Relaxed crystal structures

Ba2PrOsO6 (C2/m), relaxed in r2SCAN:
{"group": "C2/m", "cell": {"a": 10.462, "b": 6.034, "c": 6.086, "beta": 125.27}, "sites": [["Ba", "4i", 0.2483, 0, 0.7457], ["Pr", "2a", 0, 0, 0], ["Os", "2d", 0, 0.5, 0.5], ["O", "4i", 0.2726, 0, 0.2242], ["O", "8j", 0.0255, 0.2704, 0.299]]}

YCr(BO3)2 (R-3), relaxed in HSE06:
{"group": "R-3", "cell": {"a": 4.755, "c": 15.546}, "sites": [["Y", "3a", 0, 0, 0], ["Cr", "3b", 0, 0, 0.5], ["B", "6c", 0, 0, 0.2395], ["O", "18f", 0.0306, 0.3026, 0.2427]]}

BiNiO(AsO4) (P-1), relaxed in r2SCAN:
{"group": "P-1", "cell": {"a": 5.234, "b": 6.718, "c": 6.837, "alpha": 111.42, "beta": 107.04, "gamma": 95.74}, "sites": [["Bi", "2i", 0.0949, 0.2666, 0.0354], ["Ni", "2i", 0.333, 0.8649, 0.7393], ["As", "2i", 0.3413, 0.312, 0.6104], ["O", "2i", 0.0809, 0.2745, 0.3743], ["O", "2i", 0.2333, 0.1506, 0.7259], ["O", "2i", 0.2701, -0.0012, 0.0476], ["O", "2i", 0.3673, 0.7383, 0.4316], ["O", "2i", 0.415, 0.582, 0.797]]}

BiMg2FeO6 (R3), relaxed in r2SCAN:
{"group": "R3", "cell": {"a": 5.23, "c": 14.065}, "sites": [["Bi", "3a", 0, 0, 0], ["Mg", "3a", 0, 0, 0.2085], ["Mg", "3a", 0, 0, 0.7087], ["Fe", "3a", 0, 0, 0.4974], ["O", "9b", 0.012, 0.6986, 0.1045], ["O", "9b", 0.0397, 0.3714, 0.2688]]}
